Relaxed structures from a DFT study of these cases:
- W on Ga's site with added H near the interface of amorphous Al2O3 on amorphous InGaZnO4
- W on Ga's site near the interface of amorphous Al2O3 on amorphous InGaZnO4

They can include metastable forms and reference structures, such as a clean host or a free molecule. Learned potentials proposed many of the starting structures, and made any amorphous part.

A periodic cell (Al52Ga19In20O158WZn20, charge +2, net moment 1 μB), relaxed in r2SCAN:
270
Lattice="11 0 0 0 11 0 0 0 25.6374" pbc="T T T"
O 7.577 9.483 0.211
O 0.27 9.912 0.225
Ga 8.297 3.753 0.309
In 2.576 3.944 0.496
O 5.694 7.181 0.635
Zn 6.961 0.256 0.678
Zn 3.546 0.529 0.667
In 9.41 9.083 1.042
Ga 5.697 5.3 1.058
O 8.977 5.314 1.114
In 3.571 7.509 1.076
O 1.385 7.718 1.125
O 5.845 3.223 1.165
In 10.95 6.137 1.153
O 3.844 5.375 1.335
O 3.092 2.189 1.645
O 9.074 2.645 1.595
Zn 10.973 2.888 1.621
O 3.331 9.821 1.609
O 0.413 0.968 1.735
Zn 1.455 9.647 1.824
O 0.943 4.452 2.16
O 5.813 0.273 2.345
O 8.783 10.612 2.438
O 9.633 7.545 2.529
Ga 5.761 2.103 2.551
O 6.405 5.543 2.847
Zn 8.474 5.8 2.983
Ga 10.351 0.317 3.071
O 4.306 7.7 3.072
Ga 2.811 2.014 3.432
Zn 8.81 2.889 3.48
O 0.384 9.743 3.476
In 4.259 9.882 3.5
O 1.048 6.715 3.668
O 7.126 2.093 3.809
O 4.57 2.693 3.888
Zn 4.971 4.689 3.889
Ga 1.333 4.883 3.937
Ga 10.744 7.989 3.941
In 7.357 10.909 4.084
O 2.917 0.386 4.234
Zn 2.869 7.117 4.218
In 6.059 7.314 4.238
O 9.414 4.512 4.272
O 1.643 3.026 4.393
O 10.098 1.493 4.474
O 6.025 9.368 4.455
O 3.219 5.198 4.558
O 7.939 6.823 4.988
Zn 1.558 10.194 5.018
O 2.903 8.825 5.088
Ga 5.708 2.416 5.446
O 6.231 4.201 5.497
O 8.738 10.099 5.474
Zn 0.028 3.049 5.597
O 10.666 8.158 5.747
O 6.507 0.866 5.889
O 0.841 4.956 5.872
In 8.373 4.927 6.024
O 5.062 6.858 6.09
In 2.732 4.048 6.327
In 9.726 0.628 6.449
In 8.662 8.227 6.492
O 4.133 2.434 6.63
Zn 0.314 6.581 6.722
O 0.811 10.804 6.726
In 3.817 8.291 6.88
Zn 2.679 0.943 7.001
O 9.565 2.822 6.959
Zn 5.655 5.311 7.05
O 1.432 2.576 7.173
O 4.109 10.395 7.234
O 9.447 6.308 7.38
O 1.709 7.718 7.642
In 6.367 10.81 7.603
O 7.04 8.781 7.716
O 7.295 4.643 7.925
Ga 0.782 9.342 7.876
O 4.027 4.673 8.029
O 8.411 0.508 8.106
In 8.016 2.654 8.538
Ga 4.377 2.623 8.553
O 10.099 9.122 8.643
O 6.058 1.898 8.666
In 0.207 3.144 8.776
O 3.269 1.137 9.038
Zn 8.66 5.574 9.034
O 4.151 8.287 8.998
Ga 3.855 10.224 9.116
O 1.941 9.779 9.38
O 10.912 1.225 9.547
In 6.32 8.178 9.545
Zn 2.167 7.723 9.636
O 9.417 3.857 9.671
O 5.677 10.386 9.682
Ga 4.153 5.213 9.804
In 9.351 10.963 9.936
Zn 1.608 0.579 10.045
O 1.665 4.051 10.008
Ga 9.966 7.983 10.142
O 8.3 7.111 10.214
O 4.359 3.429 10.319
O 5.528 6.332 10.325
O 0.452 6.979 10.427
Zn 6.124 1.157 10.543
O 8.048 1.525 10.579
O 3.099 6.424 10.862
Ga 2.756 3.059 11.225
O 9.8 9.436 11.322
O 2.143 1.416 11.672
In 1.03 5.359 11.661
O 5.922 8.502 11.706
In 9.162 2.816 11.759
W 4.512 7.295 11.947
O 3.547 9.189 11.935
Zn 7.789 6.361 12.034
O 5.273 1.101 12.254
O 10.936 3.638 12.299
O 8.111 4.558 12.416
Zn 5.154 10.221 12.544
O 2.753 4.295 12.565
O 10.113 0.999 12.802
O 5.565 6.221 12.891
Ga 0.93 1.246 13.035
Ga 9.88 9.072 13.126
O 8.388 7.829 13.225
Ga 2.291 9.095 13.308
O 3.347 7.252 13.412
O 0.574 8.279 13.474
Ga 5.961 1.978 13.677
O 7.802 2.172 13.727
Zn 4.206 4.662 13.652
O 0.388 5.653 13.681
O 1.617 10.748 13.871
O 5.86 3.778 14.029
Al 0.044 3.977 14.11
Al 7.745 4.057 14.069
O 6.331 10.08 14.174
O 0.995 2.49 14.337
Ga 7.127 8.44 14.377
Al 0.555 6.996 14.737
O 9.487 9.917 14.698
In 9.316 1.071 14.817
O 9.416 3.736 14.877
O 7.496 5.591 15.048
O 3.161 9.17 15.033
O 5.329 1.419 15.37
O 4.128 5.685 15.404
Al 3.682 7.479 15.377
O 5.708 7.574 15.36
Al 2.035 10.431 15.622
O 1.988 6.763 15.684
Al 6.186 10.922 15.746
O 3.107 3.41 15.789
Al 5.852 5.683 15.832
O 10.172 7.262 15.805
O 0.686 4.256 16.05
Al 1.431 2.502 16.074
Al 2.441 5.043 16.105
Al 8.603 6.461 16.174
O 8.034 8.289 16.186
Al 9.859 9.021 16.246
O 7.836 0.299 16.254
O 2.312 1 16.28
O 0.559 9.656 16.314
Al 4.621 2.75 16.406
O 10.563 1.847 16.492
Al 9.814 3.526 16.695
O 5.772 4.097 16.774
O 5.513 9.741 16.852
Al 6.423 8.173 17.031
O 8.942 5.082 17.23
O 8.078 2.773 17.273
O 3.963 7.654 17.338
O 6.754 6.364 17.384
Al 7.284 4.28 17.671
O 2.757 10.162 17.651
Al 7.9 1.127 17.815
O 4.327 1.94 17.925
O 2.524 5.206 17.863
Al 4.186 9.304 17.911
O 1.571 2.57 18.039
Al 1.036 9.592 18.025
Al 2.672 1.059 18.132
O 10.112 9.093 18.34
Al 2.73 6.86 18.382
O 10.347 3.484 18.507
O 1.365 7.959 18.538
Al 10.905 1.761 18.633
O 6.484 0.502 18.657
Al 1.173 4.277 18.663
O 6.77 8.467 18.749
O 0.881 0.179 18.801
O 9.339 0.791 18.758
O 0.139 5.727 18.857
Al 9.483 5.022 19.21
Al 7.23 6.749 19.204
Al 10.716 7.41 19.231
O 8.972 6.833 19.281
O 7.483 4.738 19.364
Al 5.129 1.499 19.483
Al 9.478 10.26 19.614
O 4.562 9.32 19.661
Al 6.386 9.948 19.829
O 3.359 0.862 19.864
O 3.448 6.729 19.98
O 0.47 1.889 20.423
O 1.878 4.226 20.356
O 5.942 6.367 20.361
O 6.002 2.787 20.451
O 8.012 10.149 20.509
Al 0.987 0.17 20.696
Al 6.145 4.601 20.819
Al 4.85 7.742 20.788
O 2.087 9.742 20.827
O 5.575 0.338 20.889
O 9.78 4.713 20.934
O 0.126 7.469 20.956
O 10.477 10.291 21.022
Al 3.768 10.462 20.966
Al 2.946 5.454 21.091
Al 1.287 2.975 21.484
O 6.219 8.763 21.464
O 4.376 4.547 21.64
Al 6.61 1.648 21.831
Al 0.058 5.784 21.813
Al 1.672 8.167 21.77
O 3.614 8.249 22.022
O 8.275 2.337 22.247
O 1.817 6.275 22.168
Al 7.601 9.609 22.151
O 7.196 4.848 22.306
Al 8.884 4.193 22.393
O 0.994 0.45 22.504
O 2.684 2.439 22.499
O 0.421 3.962 22.632
Al 10.611 10.223 22.847
O 3.867 10.929 22.762
Al 4.136 3.347 22.925
O 6.99 0.095 23.007
O 9.075 9.072 22.982
O 5.61 2.386 23.125
O 9.783 5.943 23.076
Al 2.457 0.836 23.302
O 0.771 8.846 23.26
O 5.029 6.436 23.565
Al 4.149 7.905 23.648
Al 6.583 5.76 23.708
Al 9.28 7.458 23.765
Al 5.351 10.829 23.75
Al 8.716 1.725 23.872
O 10.006 0.527 24.165
O 9.315 3.546 24.207
O 7.58 7.169 24.188
O 5.363 9.122 24.248
Al 0.104 3.931 24.332
O 4.06 3.471 24.687
O 2.829 8.046 24.768
O 2.14 0.521 24.96
Al 5.715 2.637 25.02
Al 1.044 8.39 25.005
O 6.698 4.61 25.094
O 5.198 0.808 25.234
O 7.504 1.95 25.172
O 1.001 5.149 25.205
O 10.27 7.656 25.223
Al 6.562 8.225 25.201
O 0.586 2.57 25.338
Al 0.437 0.739 25.495

A periodic cell (Al52Ga19In20O158WZn20, charge +3), relaxed in HSE06:
270
Lattice="11 0 0 0 11 0 0 0 25.6374" pbc="T T T"
O 7.554 9.47 0.224
O 0.234 9.906 0.214
Ga 8.302 3.733 0.298
In 2.575 3.941 0.513
O 5.674 7.196 0.632
Zn 6.902 0.234 0.674
Zn 3.524 0.565 0.671
Ga 5.685 5.311 1.035
In 9.386 9.075 1.018
O 8.986 5.296 1.089
In 10.946 6.126 1.106
In 3.558 7.5 1.063
O 1.382 7.717 1.116
O 5.824 3.23 1.176
O 3.836 5.378 1.337
O 9.072 2.655 1.619
Zn 10.979 2.888 1.612
O 0.386 0.954 1.723
O 3.072 2.194 1.711
O 3.278 9.93 1.72
Zn 1.418 9.656 1.795
O 0.925 4.476 2.161
O 5.802 0.308 2.367
O 9.64 7.533 2.479
O 8.765 10.572 2.468
Ga 5.743 2.126 2.567
O 6.377 5.579 2.828
Zn 8.462 5.783 2.931
O 4.276 7.739 3.04
Ga 10.325 0.313 3.053
Ga 2.81 2.022 3.498
Zn 8.817 2.87 3.501
O 0.366 9.739 3.467
In 4.2 9.91 3.569
O 1.049 6.706 3.703
O 7.106 2.114 3.839
O 4.568 2.7 3.933
Zn 4.939 4.715 3.873
Ga 10.734 7.97 3.889
Ga 1.326 4.874 3.95
In 6.063 7.372 4.139
In 7.331 10.938 4.078
Zn 2.878 7.104 4.193
O 9.352 4.522 4.28
O 1.579 3.028 4.356
O 5.996 9.411 4.424
O 2.912 0.474 4.509
O 10.075 1.455 4.483
O 3.197 5.184 4.592
O 7.926 6.881 4.918
Zn 1.477 10.113 5.039
O 2.889 8.819 5.079
Ga 5.768 2.475 5.447
O 6.236 4.267 5.45
O 8.637 10.119 5.524
Zn 0.091 2.998 5.639
O 10.613 8.16 5.686
O 6.497 0.908 5.928
O 0.827 4.945 5.905
In 8.31 5.024 5.965
O 5.118 6.938 5.978
In 2.732 4.165 6.45
In 8.638 8.222 6.438
In 9.737 0.576 6.451
Zn 2.859 0.954 6.688
O 4.242 2.602 6.742
Zn 0.287 6.609 6.682
O 0.743 10.762 6.719
In 3.814 8.248 6.852
O 9.707 2.688 7.033
Zn 5.625 5.36 6.987
O 1.569 2.544 7.165
O 4.146 10.386 7.175
O 9.404 6.326 7.335
O 1.675 7.751 7.615
In 6.46 10.754 7.575
O 7.082 8.734 7.724
O 7.305 4.598 7.847
O 3.874 5.248 7.869
Ga 0.793 9.377 7.929
O 8.459 0.471 8.129
In 8.069 2.62 8.532
Ga 4.458 2.403 8.598
O 6.162 1.825 8.738
In 0.228 3.039 8.743
O 10.128 9.124 8.706
O 4.176 8.277 8.927
Zn 8.663 5.535 8.996
Ga 3.904 10.181 9.048
O 3.363 1.019 9.109
O 1.979 9.742 9.388
O 0.009 1.145 9.54
In 6.325 8.153 9.538
O 9.431 3.817 9.629
Zn 2.14 7.707 9.607
O 5.75 10.314 9.616
Ga 4.145 5.324 9.663
In 9.434 10.94 9.946
O 1.577 4.052 9.974
Zn 1.702 0.528 10.099
O 4.264 3.517 10.075
O 8.31 7.069 10.202
Ga 9.954 7.962 10.174
O 5.545 6.34 10.292
O 0.439 6.961 10.441
Zn 6.263 0.999 10.579
O 8.151 1.469 10.607
O 3.12 6.468 10.822
Ga 2.74 3.11 11.134
O 9.768 9.414 11.348
O 2.165 1.48 11.677
In 1.004 5.343 11.66
O 5.88 8.496 11.684
In 9.167 2.797 11.813
W 4.489 7.293 11.945
Zn 7.741 6.34 12.042
O 3.539 9.184 11.97
O 5.35 1.066 12.25
O 10.918 3.659 12.318
O 8.106 4.536 12.418
O 2.808 4.343 12.458
Zn 5.126 10.204 12.618
O 10.159 1.02 12.848
O 5.557 6.213 12.842
Ga 0.975 1.274 13.064
O 8.362 7.819 13.228
Ga 9.862 9.039 13.151
Ga 2.283 9.094 13.338
O 3.366 7.246 13.416
O 0.57 8.279 13.491
Ga 5.988 1.963 13.689
O 7.828 2.168 13.746
Zn 4.194 4.642 13.667
O 0.437 5.654 13.687
O 1.646 10.762 13.885
O 5.863 3.76 14.014
Al 0.047 3.992 14.132
Al 7.747 4.056 14.079
O 6.331 10.064 14.206
O 1.045 2.539 14.335
Ga 7.137 8.433 14.416
O 9.475 9.899 14.711
In 9.325 1.05 14.835
Al 0.563 6.99 14.754
O 9.42 3.769 14.886
O 3.156 9.158 15.044
O 7.486 5.588 15.056
O 5.336 1.411 15.373
O 4.13 5.679 15.406
Al 3.686 7.473 15.399
O 5.706 7.564 15.374
Al 2.044 10.43 15.647
O 1.995 6.76 15.699
O 3.116 3.414 15.799
Al 5.849 5.677 15.848
O 10.164 7.253 15.8
Al 6.19 10.918 15.772
Al 1.432 2.512 16.083
O 0.69 4.263 16.066
Al 2.444 5.041 16.125
Al 8.596 6.45 16.187
O 8.03 8.275 16.204
O 7.838 0.304 16.264
O 2.307 1.006 16.288
Al 9.863 9.007 16.26
O 0.558 9.651 16.316
Al 4.625 2.743 16.413
O 10.56 1.855 16.462
Al 9.81 3.524 16.702
O 5.778 4.088 16.773
O 5.515 9.732 16.868
Al 6.412 8.157 17.049
O 8.939 5.079 17.242
O 8.082 2.775 17.285
O 3.963 7.651 17.349
O 6.751 6.353 17.393
O 2.752 10.158 17.638
Al 7.284 4.279 17.679
Al 7.904 1.131 17.825
O 4.327 1.933 17.927
O 2.521 5.208 17.878
Al 4.181 9.303 17.919
O 1.566 2.568 18.044
Al 1.031 9.588 18.028
Al 2.671 1.06 18.135
O 10.111 9.089 18.335
Al 2.725 6.86 18.393
O 10.35 3.481 18.51
O 1.361 7.959 18.548
O 6.487 0.507 18.663
Al 10.912 1.762 18.652
Al 1.168 4.277 18.668
O 0.884 0.174 18.805
O 9.349 0.79 18.754
O 6.752 8.45 18.764
O 0.136 5.724 18.869
Al 9.48 5.022 19.213
Al 7.226 6.736 19.217
Al 10.712 7.405 19.237
O 8.969 6.829 19.279
O 7.472 4.74 19.372
Al 5.128 1.496 19.486
Al 9.481 10.259 19.61
O 4.556 9.325 19.666
Al 6.381 9.945 19.834
O 3.362 0.857 19.86
O 3.45 6.728 19.986
O 0.479 1.883 20.43
O 1.879 4.226 20.36
O 5.941 6.367 20.383
O 5.984 2.793 20.462
O 8.013 10.144 20.5
Al 0.985 0.163 20.7
Al 6.135 4.602 20.834
Al 4.849 7.746 20.789
O 2.087 9.742 20.835
O 5.575 0.342 20.894
O 9.771 4.712 20.936
O 0.118 7.468 20.959
O 10.474 10.287 21.019
Al 3.765 10.464 20.965
Al 2.942 5.456 21.096
Al 1.288 2.977 21.485
O 6.211 8.779 21.465
O 4.366 4.553 21.67
Al 6.599 1.662 21.831
Al 0.051 5.78 21.806
Al 1.666 8.162 21.765
O 3.609 8.242 22.023
Al 7.597 9.621 22.144
O 8.259 2.348 22.249
O 1.807 6.276 22.164
O 7.187 4.847 22.319
Al 8.879 4.198 22.396
O 0.983 0.441 22.508
O 2.671 2.436 22.514
O 0.413 3.959 22.625
Al 10.603 10.218 22.841
O 3.859 10.934 22.761
Al 4.123 3.34 22.939
O 6.998 0.11 23.009
O 9.065 9.073 22.979
O 5.592 2.373 23.139
O 9.777 5.938 23.072
Al 2.443 0.828 23.303
O 0.763 8.841 23.257
O 5.035 6.466 23.601
Al 4.147 7.931 23.649
Al 6.578 5.763 23.714
Al 5.349 10.854 23.735
Al 9.277 7.456 23.751
Al 8.692 1.718 23.863
O 9.99 0.528 24.157
O 9.313 3.538 24.208
O 7.582 7.167 24.193
O 5.363 9.147 24.24
Al 0.103 3.913 24.322
O 4.047 3.46 24.704
O 2.836 8.085 24.786
O 2.123 0.513 24.962
Al 5.709 2.64 25.029
Al 1.034 8.397 24.996
O 6.685 4.613 25.104
O 5.188 0.81 25.241
O 7.496 1.962 25.18
O 1.011 5.119 25.202
O 10.268 7.651 25.211
Al 6.544 8.222 25.181
O 0.579 2.561 25.338
Al 0.413 0.736 25.478

A periodic cell (Al52Ga19In20O158WZn20, charge +3), relaxed in HSE06:
270
Lattice="11 0 0 0 11 0 0 0 25.6374" pbc="T T T"
O 7.565 9.477 0.216
O 0.235 9.907 0.213
Ga 8.291 3.754 0.29
In 2.581 3.957 0.497
O 5.663 7.198 0.592
Zn 6.92 0.243 0.656
Zn 3.52 0.553 0.651
Ga 5.679 5.324 1.039
In 9.392 9.076 1.028
O 8.987 5.316 1.066
In 10.953 6.132 1.128
In 3.561 7.527 1.051
O 1.38 7.719 1.109
O 5.838 3.238 1.16
O 3.83 5.401 1.308
O 3.059 2.205 1.645
O 9.068 2.668 1.594
Zn 10.976 2.885 1.591
O 3.314 9.85 1.614
O 0.388 0.955 1.714
Zn 1.438 9.663 1.793
O 0.921 4.458 2.17
O 5.82 0.295 2.348
Ga 5.783 2.121 2.543
O 9.636 7.542 2.497
O 8.777 10.585 2.459
O 6.384 5.594 2.824
Zn 8.447 5.807 2.903
O 4.302 7.728 3.044
Ga 10.342 0.308 3.055
Ga 2.84 2.02 3.436
Zn 8.836 2.873 3.483
O 0.382 9.738 3.462
In 4.246 9.902 3.481
O 1.04 6.708 3.673
O 7.133 2.104 3.813
O 4.592 2.697 3.871
Zn 4.979 4.704 3.901
Ga 1.329 4.878 3.943
Ga 10.74 7.984 3.906
In 7.351 10.921 4.082
O 9.36 4.543 4.233
Zn 2.863 7.118 4.169
In 6.03 7.35 4.225
O 2.918 0.394 4.252
O 1.668 3.027 4.392
O 5.998 9.405 4.446
O 10.115 1.474 4.469
O 3.212 5.203 4.55
O 7.908 6.892 4.951
Zn 1.551 10.171 4.998
O 2.904 8.815 5.066
Ga 5.762 2.452 5.432
O 6.188 4.263 5.481
O 8.722 10.094 5.466
Zn 0.12 2.983 5.643
O 10.641 8.148 5.707
O 6.613 0.931 5.924
O 0.858 4.934 5.884
In 8.328 5.017 5.919
O 5.085 6.871 6.083
In 2.783 4.039 6.302
In 9.755 0.563 6.433
In 8.657 8.228 6.459
O 4.188 2.397 6.578
Zn 0.293 6.581 6.686
O 0.817 10.771 6.719
In 3.837 8.301 6.829
Zn 2.76 0.946 6.93
O 9.769 2.625 7.045
O 1.541 2.566 7.192
Zn 5.735 5.38 7.175
O 4.147 10.399 7.176
O 9.405 6.34 7.344
O 1.709 7.731 7.624
In 6.425 10.822 7.589
O 7.472 4.442 7.737
O 7.107 8.822 7.725
Ga 0.836 9.362 7.915
O 4.034 4.555 7.99
O 8.473 0.444 8.128
Ga 4.423 2.614 8.502
In 8.106 2.571 8.504
O 6.114 1.908 8.676
O 10.191 9.114 8.725
In 0.234 3.049 8.767
O 4.154 8.312 8.929
O 3.332 1.14 9.026
Zn 8.579 5.528 8.985
Ga 3.897 10.247 9.042
O 5.977 6.097 9.266
O 2.011 9.801 9.382
In 6.279 8.142 9.467
O 10.988 1.176 9.632
Zn 2.256 7.709 9.583
O 5.701 10.38 9.625
O 9.438 3.802 9.662
Ga 4.49 5.184 9.704
In 9.425 10.92 9.946
O 1.598 4.035 10.021
Zn 1.717 0.593 10.101
Ga 10.066 7.948 10.192
O 4.417 3.441 10.306
O 8.455 7.034 10.259
Zn 6.166 1.137 10.525
O 0.611 7.007 10.508
O 8.105 1.445 10.597
O 3.468 6.444 10.718
Ga 2.793 3.144 11.182
O 9.838 9.415 11.356
O 5.799 8.501 11.583
O 2.186 1.507 11.711
In 0.926 5.283 11.658
In 9.15 2.79 11.757
Zn 7.849 6.332 12.041
W 4.438 7.295 12.046
O 3.48 9.152 12.064
O 5.321 1.073 12.245
O 10.903 3.608 12.351
O 8.145 4.514 12.443
O 5.716 6.142 12.366
O 2.757 4.417 12.495
Zn 5.165 10.203 12.53
O 10.126 1.028 12.865
Ga 0.936 1.338 13.051
O 8.373 7.84 13.239
Ga 9.858 9.063 13.156
Ga 2.203 9.217 13.375
O 0.571 8.295 13.517
O 3.527 7.133 13.552
Ga 5.947 1.981 13.678
O 0.342 5.666 13.685
O 7.777 2.174 13.778
Zn 3.973 4.411 13.908
O 1.592 10.841 13.945
O 5.798 3.788 14
Al 7.727 4.044 14.083
Al 0.009 3.998 14.155
O 6.318 10.061 14.184
O 1.039 2.569 14.355
Ga 7.16 8.457 14.434
O 9.46 9.905 14.726
In 9.295 1.062 14.839
Al 0.535 6.99 14.76
O 9.397 3.745 14.918
O 7.473 5.585 15.05
O 3.1 9.153 15.047
O 5.306 1.413 15.37
O 5.707 7.558 15.355
O 4.12 5.685 15.508
Al 3.675 7.482 15.455
O 3.133 3.439 15.749
O 1.974 6.753 15.69
Al 2.031 10.454 15.697
Al 6.169 10.919 15.75
O 10.149 7.257 15.82
Al 5.847 5.667 15.861
Al 1.393 2.514 16.101
O 0.689 4.274 16.087
Al 2.417 5.058 16.171
Al 8.578 6.448 16.195
O 8.02 8.28 16.216
O 7.812 0.303 16.262
O 2.316 1.04 16.311
Al 9.854 9.014 16.276
O 0.54 9.669 16.341
Al 4.622 2.732 16.43
O 10.556 1.856 16.48
Al 9.779 3.513 16.727
O 5.785 4.067 16.775
O 5.492 9.73 16.846
Al 6.396 8.159 17.046
O 8.916 5.072 17.247
O 8.073 2.76 17.305
O 6.736 6.356 17.391
O 3.945 7.668 17.365
O 2.739 10.164 17.63
Al 7.276 4.261 17.697
Al 7.882 1.113 17.831
O 4.308 1.952 17.949
O 2.51 5.216 17.911
Al 4.175 9.322 17.93
O 1.557 2.59 18.052
Al 1.018 9.592 18.051
Al 2.654 1.076 18.16
Al 2.721 6.87 18.426
O 10.103 9.089 18.351
O 10.329 3.482 18.524
O 1.352 7.959 18.556
O 6.459 0.495 18.661
Al 10.893 1.766 18.659
Al 1.144 4.286 18.69
O 0.881 0.191 18.805
O 9.335 0.78 18.752
O 6.734 8.455 18.758
O 0.111 5.729 18.86
Al 9.46 5.028 19.227
Al 7.21 6.742 19.218
Al 10.697 7.407 19.244
O 8.951 6.835 19.281
O 7.465 4.741 19.379
Al 5.114 1.49 19.503
Al 9.465 10.258 19.619
O 4.544 9.324 19.67
Al 6.365 9.942 19.845
O 3.353 0.846 19.87
O 3.444 6.733 20.011
O 0.466 1.894 20.43
O 1.857 4.241 20.375
O 5.928 6.363 20.375
O 5.984 2.788 20.456
O 7.998 10.146 20.502
Al 0.971 0.173 20.705
Al 6.125 4.599 20.837
Al 4.847 7.74 20.811
O 2.058 9.742 20.818
O 5.568 0.338 20.9
O 9.767 4.716 20.943
O 0.11 7.463 20.962
O 10.46 10.298 21.021
Al 3.744 10.438 20.982
Al 2.933 5.457 21.115
Al 1.273 2.982 21.495
O 6.21 8.773 21.46
O 4.358 4.539 21.655
Al 6.602 1.657 21.83
Al 0.048 5.782 21.822
Al 1.65 8.172 21.771
O 3.602 8.299 22.014
Al 7.591 9.62 22.15
O 8.257 2.35 22.242
O 1.807 6.294 22.177
O 7.177 4.851 22.314
Al 8.866 4.206 22.401
O 0.974 0.451 22.503
O 2.661 2.44 22.509
O 0.415 3.978 22.633
Al 10.591 10.225 22.846
O 3.847 10.944 22.761
Al 4.121 3.332 22.929
O 6.994 0.11 23.005
O 9.061 9.074 22.975
O 5.588 2.365 23.128
O 9.767 5.944 23.075
Al 2.432 0.836 23.302
O 0.751 8.851 23.255
O 5.028 6.488 23.514
Al 4.141 7.95 23.638
Al 6.563 5.78 23.703
Al 5.342 10.869 23.73
Al 9.27 7.462 23.758
Al 8.694 1.727 23.86
O 9.981 0.527 24.15
O 9.303 3.547 24.195
O 7.57 7.182 24.177
O 5.36 9.159 24.232
Al 0.091 3.921 24.328
O 4.052 3.474 24.686
O 2.821 8.072 24.761
O 2.112 0.511 24.953
Al 5.707 2.648 25.021
Al 1.028 8.398 24.995
O 6.676 4.632 25.091
O 5.187 0.82 25.234
O 7.492 1.967 25.166
O 1.002 5.118 25.212
O 10.264 7.655 25.212
Al 6.547 8.241 25.174
O 0.558 2.554 25.319
Al 0.407 0.734 25.477
